Relaxed point defects in SnGeSe2 (Pmc21)

Each is one defect in a periodic cell, named by the atoms that it adds and removes. Nearby atoms may have rearranged, and its site needn't be the most stable one. Unless it was free, the lattice is the bulk crystal's, which may come from another functional.

One Se vacancy (Ge12Se23Sn12, charge +2), loosely relaxed in r2SCAN+rVV10:
47
Lattice="-3.9509 9.1608 0 -11.8526 0 0 0 -4.5804 11.1865" pbc="T T T"
Sn -7.993 0.64 0.001
Sn -4.078 0.53 0.131
Sn -11.914 0.581 0.072
Sn -12.009 4.826 0.346
Ge -9.748 1.736 2.695
Ge -5.823 1.731 2.72
Ge -5.847 6.324 2.731
Se -7.789 -1.105 2.783
Se -3.831 -1.111 2.827
Ge -1.888 1.714 2.792
Se -7.781 3.435 2.756
Se -3.823 3.431 2.763
Se -11.733 3.467 2.785
Ge -13.716 6.359 2.761
Ge -9.775 6.358 2.753
Se -15.714 8.016 2.787
Se -9.845 1.369 5.206
Se -5.847 1.388 5.227
Se -5.853 5.928 5.242
Se -9.779 5.995 5.243
Se -1.854 1.391 5.305
Se -13.781 5.975 5.254
Sn -11.81 -0.621 5.516
Sn -7.875 -0.516 5.542
Sn -7.875 4.006 5.499
Sn -3.92 3.987 5.48
Sn -3.886 -0.518 5.619
Sn -11.794 4.101 5.645
Ge -9.935 -1.828 8.247
Ge -2.049 -2.054 8.293
Ge -5.975 -1.774 8.292
Se -7.96 1.248 8.38
Se -3.977 1.264 8.4
Ge -5.949 2.92 8.37
Ge -14.169 3.197 8.407
Ge -9.609 3.162 8.362
Se -3.953 5.455 8.407
Se -11.908 5.722 8.375
Se -8.062 5.502 8.45
Se -2.158 -1.536 10.772
Se -9.979 -1.408 10.782
Se -6.027 -1.308 10.794
Se -10.04 3.197 10.814
Se -13.871 3.242 10.877
Se -6.015 3.222 10.91
Sn -8.021 0.618 11.145
Sn -4.052 0.604 11.145

One Se vacancy (Ge12Se23Sn12, charge -2), relaxed in r2SCAN+rVV10:
47
Lattice="-3.9509 9.1608 0 -11.8526 0 0 0 -4.5804 11.1865" pbc="T T T"
Sn -8.247 5.27 0.038
Sn -11.978 0.643 0.064
Sn -4.065 5.14 0.085
Ge -9.712 1.799 2.707
Ge -5.794 1.744 2.788
Ge -1.816 1.782 2.774
Se -11.701 3.483 2.84
Ge -13.715 6.243 2.779
Ge -9.766 6.253 2.765
Ge -5.831 6.316 2.818
Se -11.708 7.942 2.845
Se -11.72 -1.164 2.861
Se -3.857 -1.155 2.858
Se -3.808 3.445 2.943
Se -7.732 3.479 2.878
Se -9.753 1.334 5.217
Se -5.821 1.336 5.301
Se -1.865 1.321 5.329
Se -13.717 5.909 5.308
Se -9.803 5.895 5.283
Se -5.826 6.009 5.34
Sn -11.747 -0.6 5.609
Sn -7.816 -0.595 5.636
Sn -3.896 -0.618 5.648
Sn -11.786 3.931 5.655
Sn -7.826 4.027 5.719
Sn -3.877 4.052 5.809
Ge -9.832 2.701 8.174
Se -3.995 -3.404 8.401
Ge -5.958 -1.764 8.357
Se -7.895 1.027 8.445
Ge -13.919 2.841 8.411
Ge -5.984 2.777 8.436
Se -11.886 5.682 8.418
Se -0.07 -3.334 8.508
Ge -9.931 -1.667 8.502
Ge -1.849 -1.505 8.544
Se -4.044 1.127 8.51
Sn -11.918 0.967 8.744
Se -10.544 2.529 10.63
Se -6.064 -1.281 10.872
Se -13.987 3.347 10.902
Se -6.131 3.322 10.925
Se -9.944 -1.472 10.992
Se -2.211 -1.494 11.026
Sn -7.983 -3.971 11.131
Sn -4.059 -3.691 11.064

One Se vacancy (Ge12Se23Sn12, charge +1, atomic moments summing to 0.5 μB), loosely relaxed in r2SCAN+rVV10:
47
Lattice="-3.9509 9.1608 0 -11.8526 0 0 0 -4.5804 11.1865" pbc="T T T"
Sn -11.933 0.583 0.032
Sn -4.058 0.562 0.094
Sn -12.018 4.879 0.383
Ge -9.747 1.735 2.701
Ge -1.914 1.736 2.71
Ge -5.813 1.764 2.714
Ge -5.835 6.308 2.73
Ge -9.778 6.361 2.745
Se -11.769 -1.146 2.82
Se -7.789 -1.101 2.803
Se -3.831 -1.137 2.815
Se -11.749 3.447 2.802
Se -7.795 3.447 2.786
Se -3.826 3.466 2.792
Ge -13.732 6.369 2.754
Se -9.866 1.376 5.227
Se -5.853 1.404 5.227
Se -1.868 1.384 5.233
Se -9.795 5.985 5.244
Se -5.867 5.94 5.257
Se -13.774 6.005 5.267
Sn -11.844 -0.589 5.549
Sn -7.876 4.017 5.541
Sn -7.877 -0.511 5.562
Sn -3.91 -0.511 5.617
Sn -3.903 4.013 5.602
Sn -11.818 4.113 5.721
Ge -2.012 -1.985 8.198
Ge -9.985 -1.811 8.263
Ge -5.982 -1.792 8.305
Ge -5.867 2.885 8.349
Ge -9.643 3.097 8.348
Se -7.939 1.24 8.391
Se -3.979 1.15 8.393
Ge -13.798 2.763 8.366
Se -3.999 5.555 8.408
Se -11.949 5.71 8.391
Se -8.062 5.545 8.458
Se -2.148 -1.424 10.72
Se -9.981 -1.368 10.795
Se -6.065 -1.314 10.814
Se -10.032 3.235 10.8
Se -13.935 3.254 10.837
Se -6.028 3.234 10.877
Sn -8.03 0.64 11.143
Sn -4.041 0.579 11.14
Sn -8.028 -3.97 11.172

One Se vacancy (Ge12Se23Sn12, charge -1, atomic moments summing to 0.6 μB), relaxed in r2SCAN+rVV10:
47
Lattice="-3.9509 9.1608 0 -11.8526 0 0 0 -4.5804 11.1865" pbc="T T T"
Sn -8.227 5.261 0.036
Sn -11.996 0.678 0.072
Sn -4.087 5.133 0.102
Ge -9.721 1.803 2.692
Ge -5.806 1.737 2.793
Ge -1.806 1.771 2.815
Se -11.706 3.494 2.82
Ge -13.71 6.248 2.786
Ge -9.757 6.268 2.763
Ge -5.817 6.327 2.817
Se -11.705 7.954 2.833
Se -11.72 -1.157 2.873
Se -3.842 -1.146 2.858
Se -3.805 3.436 2.933
Se -7.746 3.48 2.859
Se -9.758 1.326 5.206
Se -5.819 1.341 5.302
Se -13.715 5.913 5.315
Se -9.787 5.911 5.285
Se -5.815 5.98 5.345
Se -1.848 1.327 5.365
Sn -11.746 -0.618 5.608
Sn -7.823 -0.598 5.611
Sn -3.895 -0.609 5.628
Sn -11.773 3.938 5.615
Sn -7.832 4.014 5.677
Sn -3.879 4.036 5.746
Ge -9.776 2.711 8.113
Se -4.019 -3.448 8.424
Ge -5.985 -1.77 8.359
Se -7.862 1.053 8.441
Ge -5.982 2.829 8.449
Se -11.899 5.672 8.438
Se -0.061 -3.403 8.504
Ge -9.889 -1.73 8.471
Ge -1.969 -1.644 8.485
Se -4.05 1.137 8.523
Ge -13.943 2.761 8.541
Sn -11.821 0.996 8.79
Se -10.485 2.701 10.584
Se -10.024 -1.38 10.944
Se -6.101 -1.291 10.875
Se -6.127 3.335 10.94
Se -2.204 -1.485 10.986
Se -14.017 3.332 10.976
Sn -4.024 -3.676 11.126
Sn -8.011 -3.986 11.169

One Ge vacancy (Ge11Se24Sn12, charge -2), loosely relaxed in r2SCAN+rVV10:
47
Lattice="-3.9509 9.1608 0 -11.8526 0 0 0 -4.5804 11.1865" pbc="T T T"
Sn -7.966 0.544 0.034
Sn -4.1 0.551 0.001
Sn -4.07 5.19 0.021
Sn -11.962 0.56 0.118
Sn -11.971 5.159 0.075
Sn -8.045 5.159 0.106
Ge -5.826 1.947 2.698
Ge -1.82 1.924 2.662
Ge -9.797 6.305 2.724
Se -11.726 -1.158 2.835
Se -7.786 -1.133 2.812
Se -11.768 3.523 2.766
Se -7.679 3.601 2.787
Se -3.8 3.599 2.846
Ge -5.824 6.235 2.763
Ge -13.718 6.291 2.754
Se -7.805 7.968 2.792
Se -5.84 1.4 5.22
Se -1.935 1.374 5.188
Se -9.813 5.908 5.24
Se -9.794 1.389 5.323
Se -13.727 5.979 5.284
Se -5.856 5.98 5.299
Sn -11.811 3.961 5.438
Sn -3.93 -0.555 5.514
Sn -7.882 3.957 5.461
Sn -11.778 -0.494 5.56
Sn -7.909 -0.477 5.578
Sn -3.902 4.089 5.638
Ge -9.924 2.584 8.072
Ge -5.987 -1.797 8.312
Ge -2.035 -1.796 8.319
Ge -13.862 2.769 8.304
Ge -5.986 2.774 8.337
Ge -9.917 -1.749 8.409
Se -4.029 1.092 8.431
Se -11.936 5.685 8.449
Se -7.994 5.664 8.429
Se -0.075 -3.466 8.481
Se -11.981 1.008 8.453
Se -7.933 1.014 8.467
Se -13.948 3.222 10.836
Se -10.006 3.198 10.776
Se -9.999 -1.367 10.937
Se -6.044 -1.337 10.864
Se -2.119 -1.342 10.861
Se -6.039 3.226 10.87

One Sn vacancy (Ge12Se24Sn11, charge -2), relaxed in r2SCAN+rVV10:
47
Lattice="-3.9509 9.1608 0 -11.8526 0 0 0 -4.5804 11.1865" pbc="T T T"
Sn -8.023 5.188 0.011
Ge -5.804 6.371 2.625
Ge -9.782 1.717 2.689
Ge -5.786 1.748 2.724
Ge -1.895 1.734 2.725
Ge -9.768 6.326 2.711
Ge -13.738 6.359 2.68
Se -11.74 -1.09 2.76
Se -7.775 -1.13 2.825
Se -3.834 -1.123 2.814
Se -11.726 3.425 2.826
Se -7.798 3.411 2.802
Se -3.824 3.453 2.856
Se -9.821 1.337 5.223
Se -5.84 1.373 5.245
Se -9.807 5.927 5.229
Se -13.737 5.973 5.21
Se -5.876 5.957 5.17
Se -1.898 1.362 5.251
Sn -11.827 -0.614 5.535
Sn -7.85 -0.544 5.628
Sn -3.898 -0.542 5.635
Sn -11.825 4.008 5.588
Sn -7.852 4.014 5.579
Sn -3.913 4.149 5.764
Ge -9.972 -1.77 8.32
Ge -1.939 -1.783 8.332
Ge -9.932 2.782 8.345
Ge -5.981 -1.805 8.376
Se -11.946 1.094 8.398
Se -7.992 1.09 8.427
Se -4.041 1.103 8.421
Se -11.938 5.664 8.412
Se -7.96 5.681 8.396
Se -4.019 5.71 8.406
Ge -13.899 2.833 8.452
Ge -5.971 2.849 8.455
Se -10.018 -1.314 10.801
Se -6.05 -1.359 10.876
Se -2.05 -1.363 10.855
Se -14.009 3.182 10.901
Se -9.998 3.223 10.853
Se -5.969 3.226 10.874
Sn -8.14 -4.054 11.172
Sn -3.937 -4.067 11.152
Sn -4.034 0.562 11.179
Sn -11.993 0.671 11.157

One Sn vacancy (Ge12Se24Sn11, charge -1, atomic moments summing to 0.7 μB), relaxed in r2SCAN+rVV10:
47
Lattice="-3.9509 9.1608 0 -11.8526 0 0 0 -4.5804 11.1865" pbc="T T T"
Sn -4.019 5.108 0.007
Se -11.737 -1.068 2.748
Ge -9.808 1.742 2.695
Ge -5.804 1.779 2.734
Ge -1.911 1.757 2.73
Ge -9.769 6.341 2.724
Ge -13.747 6.364 2.722
Ge -5.805 6.381 2.669
Se -7.774 -1.115 2.816
Se -3.835 -1.103 2.811
Se -7.816 3.444 2.781
Se -11.75 3.453 2.8
Se -3.84 3.484 2.845
Se -9.822 1.372 5.229
Se -13.747 6.002 5.241
Se -9.815 5.959 5.237
Se -5.878 5.987 5.207
Se -5.848 1.418 5.254
Se -1.903 1.391 5.259
Sn -11.826 -0.585 5.518
Sn -7.847 -0.51 5.606
Sn -3.907 -0.504 5.622
Sn -11.832 4.029 5.563
Sn -7.863 4.036 5.556
Sn -3.919 4.157 5.741
Ge -9.93 2.756 8.316
Ge -9.958 -1.781 8.37
Ge -5.97 -1.809 8.37
Ge -1.923 -1.797 8.351
Se -11.943 1.062 8.365
Se -7.995 1.065 8.385
Se -4.05 1.074 8.421
Ge -13.904 2.79 8.428
Ge -5.972 2.812 8.429
Se -11.938 5.658 8.412
Se -7.947 5.68 8.401
Se -0.044 -3.469 8.484
Se -9.988 3.172 10.84
Se -6.041 -1.38 10.887
Se -2.027 -1.364 10.873
Se -10.001 -1.324 10.853
Se -13.982 3.107 10.891
Se -5.997 3.157 10.866
Sn -11.987 0.68 11.122
Sn -8.123 -4.111 11.174
Sn -3.947 -4.109 11.162
Sn -7.988 0.593 11.152

One interstitial Se atom (Ge12Se25Sn12, charge -2), loosely relaxed in r2SCAN+rVV10:
49
Lattice="-3.9509 9.1608 0 -11.8526 0 0 0 -4.5804 11.1865" pbc="T T T"
Sn -4.01 0.734 0.026
Sn -11.864 5.364 0.14
Se -9.822 5.409 2.066
Ge -9.841 1.49 2.659
Ge -1.937 1.596 2.674
Ge -5.764 6.173 2.718
Ge -13.817 6.296 2.673
Se -8.299 -0.939 2.751
Ge -5.808 1.475 2.801
Se -7.742 3.088 2.762
Se -11.901 3.219 2.836
Se -3.927 3.248 2.821
Se -3.91 7.903 2.817
Se -3.42 -1.127 2.916
Ge -9.798 7.353 3.416
Se -9.863 1.3 5.199
Se -1.935 1.297 5.228
Se -5.895 5.747 5.214
Se -13.79 5.825 5.176
Se -5.816 1.283 5.308
Sn -11.87 3.845 5.516
Sn -7.889 3.791 5.504
Se -9.811 5.694 5.481
Sn -7.898 -0.598 5.564
Sn -3.925 3.883 5.574
Sn -3.838 -0.664 5.665
Sn -11.86 -0.604 5.651
Ge -13.852 2.768 8.246
Ge -9.903 2.853 8.219
Ge -5.935 -1.832 8.277
Ge -9.924 -1.723 8.272
Se -7.959 1.147 8.294
Ge -5.939 2.802 8.283
Se -0.039 -3.422 8.406
Ge -2.003 -1.755 8.379
Se -11.873 1.133 8.372
Se -4.001 1.052 8.409
Se -11.942 5.696 8.372
Se -7.907 5.661 8.448
Se -9.954 -1.232 10.73
Se -9.972 3.343 10.745
Se -5.992 -1.443 10.83
Se -13.939 3.248 10.767
Se -6.004 3.28 10.795
Se -2.033 -1.353 10.87
Sn -8.011 -3.904 11.078
Sn -11.928 -3.96 11.182
Sn -4.033 0.537 11.155
Sn -7.944 0.697 11.156

One interstitial Se atom (Ge12Se25Sn12, charge -1, atomic moments summing to 0.7 μB), loosely relaxed in r2SCAN+rVV10:
49
Lattice="-3.9509 9.1608 0 -11.8526 0 0 0 -4.5804 11.1865" pbc="T T T"
Sn -4.017 0.718 0.016
Sn -11.893 5.327 0.038
Se -9.854 5.283 1.987
Ge -9.824 1.499 2.694
Ge -1.957 1.561 2.701
Ge -5.801 6.225 2.704
Ge -13.772 6.324 2.673
Se -8.127 -0.92 2.812
Ge -5.797 1.507 2.766
Se -11.899 3.141 2.843
Se -7.731 3.112 2.766
Se -3.893 3.276 2.814
Se -15.742 7.942 2.805
Se -3.581 -1.097 2.949
Ge -9.814 7.144 3.349
Se -9.865 1.306 5.213
Se -1.935 1.289 5.244
Se -13.779 5.839 5.165
Se -5.889 5.789 5.2
Se -5.829 1.24 5.278
Sn -7.864 3.832 5.485
Sn -11.869 3.873 5.529
Se -9.807 5.789 5.473
Sn -11.853 -0.614 5.641
Sn -3.921 3.913 5.565
Sn -7.93 -0.562 5.681
Sn -3.838 -0.638 5.758
Ge -9.932 -1.762 8.247
Ge -9.91 2.882 8.237
Ge -5.935 -1.811 8.326
Se -11.879 1.152 8.346
Se -7.961 1.176 8.278
Ge -13.847 2.8 8.278
Ge -5.931 2.823 8.295
Ge -2.008 -1.775 8.373
Se -3.994 1.082 8.422
Se -11.932 5.685 8.371
Se -7.921 5.655 8.432
Se -4.003 5.707 8.386
Se -9.956 -1.267 10.693
Se -13.927 3.244 10.804
Se -9.973 3.322 10.764
Se -6.011 3.272 10.81
Se -5.998 -1.436 10.854
Se -2.044 -1.37 10.863
Sn -8.001 -3.905 11.082
Sn -7.941 0.687 11.104
Sn -11.928 -3.961 11.168
Sn -4.03 0.535 11.163

One interstitial Ge atom (Ge13Se24Sn12, charge +4), loosely relaxed in r2SCAN+rVV10:
49
Lattice="-3.9509 9.1608 0 -11.8526 0 0 0 -4.5804 11.1865" pbc="T T T"
Sn -4.095 0.702 0.013
Sn -7.896 5.146 0.119
Ge -10.766 2.104 1.349
Se -12.073 3.565 2.706
Ge -9.641 6.421 2.683
Ge -5.792 6.421 2.721
Ge -13.785 6.601 2.73
Se -3.824 -1.059 2.804
Se -11.794 -0.981 2.83
Ge -5.669 1.663 2.793
Ge -2.031 1.702 2.772
Se -7.663 3.322 2.812
Se -3.879 3.458 2.8
Se -7.897 -0.774 2.868
Ge -9.108 1.406 3.045
Se -9.853 6.042 5.158
Se -5.841 6.015 5.231
Se -5.858 1.422 5.32
Se -1.937 1.415 5.289
Se -9.822 1.457 5.319
Se -13.768 5.987 5.288
Sn -3.936 4.02 5.544
Sn -11.877 -0.523 5.605
Sn -3.928 -0.543 5.632
Sn -11.791 4.045 5.585
Sn -7.863 4.169 5.659
Sn -7.818 -0.51 5.776
Ge -9.911 -2.067 7.963
Ge -5.978 -1.802 8.295
Ge -2.068 -1.746 8.328
Ge -13.921 2.692 8.26
Ge -5.992 2.713 8.281
Se -11.907 5.51 8.318
Se -4.083 0.985 8.415
Se -11.918 1.112 8.377
Ge -9.914 2.843 8.392
Se -4.077 5.607 8.399
Se -7.991 5.688 8.396
Se -8.006 1.119 8.539
Se -9.977 -1.148 10.699
Se -6.1 -1.459 10.837
Se -2.082 -1.396 10.832
Sn -0.14 -4.281 10.947
Se -13.998 3.129 10.877
Se -10.01 3.271 10.914
Se -6.105 3.267 10.871
Sn -8.013 -4.011 11.027
Sn -12.051 0.712 11.104
Sn -4.079 0.498 11.168

One interstitial Ge atom (Ge13Se24Sn12, charge +2), loosely relaxed in r2SCAN+rVV10:
49
Lattice="-3.9509 9.1608 0 -11.8526 0 0 0 -4.5804 11.1865" pbc="T T T"
Sn -7.906 5.225 0.189
Ge -10.584 2.095 1.267
Ge -1.936 1.706 2.735
Se -11.953 3.532 2.718
Ge -9.671 6.337 2.694
Ge -13.715 6.392 2.71
Ge -5.75 6.359 2.727
Se -11.687 -1.073 2.805
Se -7.732 -1.09 2.829
Se -3.795 -1.133 2.791
Ge -5.666 1.66 2.761
Se -7.657 3.314 2.833
Se -3.827 3.425 2.815
Ge -9.061 1.238 3.114
Se -1.88 1.346 5.247
Se -13.733 5.931 5.218
Se -9.766 5.921 5.19
Se -5.796 5.969 5.234
Se -5.822 1.295 5.28
Se -9.748 1.36 5.484
Sn -11.808 -0.585 5.582
Sn -3.871 -0.626 5.587
Sn -11.759 3.982 5.552
Sn -3.893 3.991 5.576
Sn -7.789 4.06 5.644
Sn -7.784 -0.617 5.755
Ge -9.92 -1.93 8.034
Ge -13.959 2.748 8.231
Ge -5.951 -1.774 8.298
Ge -2.027 -1.682 8.322
Ge -6.035 2.684 8.255
Se -11.915 5.597 8.318
Se -3.995 -3.436 8.398
Se -4.079 0.999 8.389
Se -11.953 1.154 8.404
Ge -9.908 2.817 8.351
Se -4.044 5.708 8.36
Se -8.009 1.072 8.541
Se -9.996 -0.975 10.605
Se -6.09 -1.406 10.841
Se -2.066 -1.322 10.842
Se -14.052 3.217 10.773
Se -6.186 3.163 10.811
Se -10.018 3.299 10.892
Sn -0.292 -4.183 10.962
Sn -8.054 -4 11.012
Sn -12.092 0.823 11.147
Sn -4.096 -3.892 11.174
Sn -4.075 0.555 11.163

One interstitial Ge atom (Ge13Se24Sn12, charge +3, atomic moments summing to 0.7 μB), loosely relaxed in r2SCAN+rVV10:
49
Lattice="-3.9509 9.1608 0 -11.8526 0 0 0 -4.5804 11.1865" pbc="T T T"
Sn -4.108 0.69 0.011
Sn -7.916 5.185 0.147
Ge -10.7 2.1 1.328
Se -12.021 3.567 2.722
Ge -9.682 6.417 2.696
Ge -5.777 6.406 2.726
Ge -13.756 6.509 2.724
Se -3.816 -1.078 2.8
Se -11.743 -1.012 2.824
Se -7.813 -0.918 2.841
Ge -5.668 1.685 2.777
Ge -1.991 1.72 2.756
Se -7.66 3.339 2.83
Se -3.854 3.464 2.809
Ge -9.079 1.346 3.089
Se -9.814 6.001 5.185
Se -5.827 6.01 5.235
Se -5.846 1.379 5.304
Se -1.911 1.399 5.272
Se -13.755 5.977 5.257
Se -9.788 1.423 5.408
Sn -3.904 -0.561 5.61
Sn -11.849 -0.536 5.603
Sn -11.78 4.034 5.578
Sn -3.921 4.022 5.563
Sn -7.835 4.135 5.66
Sn -7.802 -0.553 5.755
Ge -9.936 -2 8
Ge -5.979 -1.785 8.302
Ge -2.067 -1.717 8.33
Ge -13.957 2.729 8.255
Ge -6.038 2.697 8.274
Se -11.927 5.556 8.321
Se -4.101 0.996 8.401
Se -11.953 1.138 8.396
Ge -9.932 2.835 8.373
Se -7.987 5.708 8.402
Se -4.081 5.655 8.374
Se -8.035 1.092 8.536
Se -10.003 -1.07 10.658
Se -6.109 -1.431 10.846
Se -2.09 -1.358 10.842
Se -14.046 3.177 10.829
Se -6.165 3.205 10.851
Se -10.033 3.291 10.905
Sn -0.238 -4.231 10.957
Sn -8.055 -4.001 11.026
Sn -12.088 0.765 11.133
Sn -4.09 0.529 11.166

One interstitial Ge atom (Ge13Se24Sn12, charge +1, atomic moments summing to 0.6 μB), relaxed in r2SCAN+rVV10:
49
Lattice="-3.9509 9.1608 0 -11.8526 0 0 0 -4.5804 11.1865" pbc="T T T"
Sn -4.101 5.153 0
Sn -7.988 5.231 0.058
Ge -10.596 1.994 1.539
Ge -5.774 1.812 2.705
Ge -1.966 1.75 2.738
Ge -9.713 6.152 2.746
Ge -13.736 6.275 2.723
Ge -5.749 6.376 2.731
Se -11.631 -1.071 2.789
Se -3.803 3.479 2.822
Se -11.973 3.562 2.789
Se -7.494 3.794 2.845
Se -11.682 7.806 2.819
Se -7.809 7.963 2.778
Ge -8.583 1.502 2.962
Se -5.848 1.316 5.22
Se -1.9 1.327 5.242
Se -9.7 1.437 5.241
Se -13.716 5.895 5.246
Se -9.78 5.887 5.262
Se -5.734 6.077 5.253
Sn -3.908 -0.613 5.537
Sn -11.741 -0.541 5.508
Sn -7.831 -0.611 5.614
Sn -11.74 3.924 5.629
Sn -3.895 4.016 5.588
Sn -7.733 4.117 5.666
Ge -9.943 -1.907 8.124
Ge -5.975 -1.776 8.312
Ge -2.054 -1.709 8.307
Ge -6.053 2.675 8.283
Ge -13.96 2.754 8.274
Ge -9.932 2.782 8.302
Se -4.061 5.687 8.323
Se -8.055 1.019 8.447
Se -4.084 1.01 8.394
Se -11.959 1.12 8.395
Se -11.935 5.61 8.366
Se -7.971 5.715 8.41
Se -10.058 -1.136 10.729
Se -6.1 -1.387 10.85
Se -2.107 -1.356 10.842
Se -6.182 3.098 10.828
Se -14.069 3.24 10.806
Se -10.036 3.234 10.852
Sn -0.336 -4.09 10.993
Sn -8.051 -4.056 11.065
Sn -12.113 0.75 11.14
Sn -4.099 -3.978 11.184

One interstitial Sn atom (Ge12Se24Sn13, charge +4), loosely relaxed in r2SCAN+rVV10:
49
Lattice="-3.9509 9.1608 0 -11.8526 0 0 0 -4.5804 11.1865" pbc="T T T"
Sn -7.981 0.531 0.005
Sn -4.103 5.067 0.05
Sn -12.092 1.984 1.422
Ge -5.875 1.641 2.741
Ge -13.665 6.283 2.716
Ge -5.635 6.507 2.746
Se -11.57 -1.033 2.75
Se -3.536 -0.796 2.779
Se -3.86 3.253 2.774
Se -7.569 3.566 2.797
Ge -9.755 6.444 2.817
Se -11.743 8.008 2.778
Ge -9.519 2.024 2.856
Se -11.249 4.08 2.857
Ge -2.324 1.39 3.06
Se -13.749 5.933 5.224
Se -5.703 6.083 5.245
Se -5.82 1.316 5.266
Se -9.681 1.521 5.253
Se -9.684 6.156 5.316
Se -1.747 1.45 5.367
Sn -11.631 -0.543 5.521
Sn -7.844 -0.55 5.579
Sn -3.885 4 5.558
Sn -7.753 4.176 5.621
Sn -3.862 -0.561 5.701
Sn -11.742 4.158 5.736
Ge -9.853 -1.827 8.25
Ge -6.025 2.56 8.167
Se -4.011 5.628 8.232
Ge -5.974 -1.812 8.338
Ge -2.026 -1.809 8.295
Se -11.896 1.046 8.281
Ge -13.886 2.65 8.267
Ge -9.876 2.781 8.325
Se -4.034 0.928 8.429
Se -8.033 0.964 8.394
Se -11.934 5.621 8.402
Se -7.953 5.651 8.367
Sn -4.055 4.6 10.613
Se -9.999 -1.35 10.807
Se -6.133 3.072 10.781
Se -6.061 -1.487 10.882
Se -2.029 -1.365 10.859
Se -13.891 3.026 10.86
Se -9.974 3.16 10.884
Sn -11.885 0.697 10.965
Sn -4.089 -3.972 11.092
Sn -7.965 0.509 11.182

One interstitial Sn atom (Ge12Se24Sn13, charge +2), relaxed in r2SCAN+rVV10:
49
Lattice="-3.9509 9.1608 0 -11.8526 0 0 0 -4.5804 11.1865" pbc="T T T"
Sn -4.105 0.706 0.005
Sn -7.933 5.285 0.089
Sn -10.603 2.006 1.543
Ge -5.773 1.844 2.678
Ge -13.819 6.304 2.746
Se -11.706 -1.042 2.8
Ge -2.062 1.724 2.776
Se -3.872 3.495 2.841
Se -12.154 3.622 2.835
Se -7.577 3.742 2.835
Ge -9.771 6.158 2.756
Ge -5.819 6.378 2.751
Se -7.87 7.956 2.788
Se -11.749 7.799 2.865
Ge -8.548 1.374 3.116
Se -5.922 1.286 5.21
Se -1.977 1.315 5.274
Se -9.748 1.405 5.318
Se -13.789 5.885 5.272
Se -9.852 5.867 5.259
Se -5.804 6.072 5.272
Sn -11.818 -0.561 5.514
Sn -3.979 -0.643 5.539
Sn -11.818 3.9 5.624
Sn -3.966 4.012 5.602
Sn -7.868 -0.661 5.691
Sn -7.792 4.116 5.665
Ge -9.902 -1.86 8.083
Ge -6.035 2.709 8.222
Ge -13.943 2.754 8.213
Ge -5.979 -1.734 8.31
Ge -2.094 -1.634 8.333
Ge -9.922 2.825 8.329
Se -4.032 -3.402 8.417
Se -0.118 -3.391 8.351
Se -4.082 1.039 8.397
Se -11.948 1.146 8.394
Se -11.919 5.656 8.364
Se -8.011 1.087 8.482
Se -10.011 -0.993 10.664
Se -6.145 3.248 10.823
Se -14.02 3.251 10.756
Sn -0.246 -4.172 10.879
Se -6.089 -1.34 10.851
Se -2.099 -1.301 10.852
Se -10.008 3.287 10.878
Sn -7.998 -3.998 11.044
Sn -12.094 0.82 11.131
Sn -4.083 0.616 11.185

One interstitial Sn atom (Ge12Se24Sn13, charge +3, atomic moments summing to 0.7 μB), loosely relaxed in r2SCAN+rVV10:
49
Lattice="-3.9509 9.1608 0 -11.8526 0 0 0 -4.5804 11.1865" pbc="T T T"
Sn -7.993 5.099 0.021
Sn -4.08 5.062 0.045
Sn -11.994 1.931 1.472
Ge -5.872 1.655 2.749
Ge -13.657 6.273 2.702
Ge -5.666 6.497 2.697
Se -11.581 -1.064 2.751
Se -3.561 -0.813 2.804
Se -3.885 3.28 2.777
Se -7.544 3.592 2.824
Ge -9.745 6.41 2.807
Se -11.738 8.004 2.777
Ge -9.497 2.046 2.88
Se -11.21 4.139 2.909
Ge -2.32 1.403 3.038
Se -13.744 5.929 5.21
Se -5.713 6.058 5.2
Se -5.832 1.308 5.273
Se -9.702 1.493 5.273
Se -9.658 6.178 5.326
Se -1.746 1.475 5.37
Sn -11.661 -0.544 5.519
Sn -7.852 -0.563 5.571
Sn -3.881 3.996 5.552
Sn -7.747 4.177 5.63
Sn -3.85 -0.562 5.692
Sn -11.72 4.164 5.723
Ge -9.861 -1.825 8.228
Ge -6.044 2.548 8.177
Se -4.021 5.657 8.175
Ge -5.971 -1.806 8.35
Ge -2.019 -1.784 8.302
Se -11.89 1.046 8.309
Ge -13.887 2.648 8.255
Ge -9.881 2.774 8.315
Se -4.038 0.933 8.427
Se -8.048 0.951 8.403
Se -11.924 5.631 8.405
Se -7.939 5.667 8.383
Sn -4.103 4.617 10.578
Se -10.004 -1.356 10.776
Se -13.906 3.031 10.826
Se -6.161 3.017 10.765
Se -6.065 -1.47 10.894
Se -2.008 -1.382 10.872
Se -9.982 3.174 10.875
Sn -11.889 0.696 11.011
Sn -4.068 -3.987 11.107
Sn -8.002 -4.05 11.183

One interstitial Sn atom (Ge12Se24Sn13, charge +1, atomic moments summing to 0.6 μB), relaxed in r2SCAN+rVV10:
49
Lattice="-3.9509 9.1608 0 -11.8526 0 0 0 -4.5804 11.1865" pbc="T T T"
Sn -4.12 0.636 0.013
Sn -8.032 5.236 0.041
Sn -4.117 5.207 0.005
Sn -10.649 1.81 1.662
Ge -5.78 1.813 2.717
Ge -13.776 6.279 2.741
Ge -5.809 6.363 2.731
Se -11.679 -1.068 2.796
Ge -2.007 1.816 2.764
Se -3.844 3.533 2.835
Se -7.533 3.853 2.845
Ge -9.738 6.155 2.757
Se -11.728 7.812 2.84
Se -7.84 7.979 2.784
Se -12.032 3.672 2.863
Ge -8.439 1.475 3.088
Se -5.865 1.311 5.233
Se -5.769 6.1 5.249
Se -1.926 1.348 5.262
Se -9.702 1.412 5.288
Se -13.751 5.921 5.266
Se -9.807 5.905 5.278
Sn -3.92 -0.609 5.544
Sn -11.777 -0.548 5.505
Sn -7.845 -0.656 5.644
Sn -11.784 3.941 5.644
Sn -3.928 4.028 5.592
Sn -7.757 4.138 5.662
Ge -9.943 -1.819 8.134
Se -4.086 5.768 8.243
Ge -5.981 -1.738 8.329
Ge -2.101 -1.645 8.317
Ge -6.082 2.679 8.268
Ge -13.968 2.775 8.254
Ge -9.943 2.805 8.306
Se -4.034 -3.41 8.422
Se -8.066 1.028 8.445
Se -4.097 1.035 8.4
Se -11.97 1.145 8.405
Se -11.943 5.675 8.365
Se -10.092 -1.116 10.699
Sn -0.409 -4.094 10.834
Se -6.218 3.107 10.823
Se -14.087 3.277 10.774
Se -6.11 -1.353 10.867
Se -2.124 -1.315 10.857
Se -10.048 3.266 10.855
Sn -8.047 -4.011 11.043
Sn -12.121 0.78 11.145
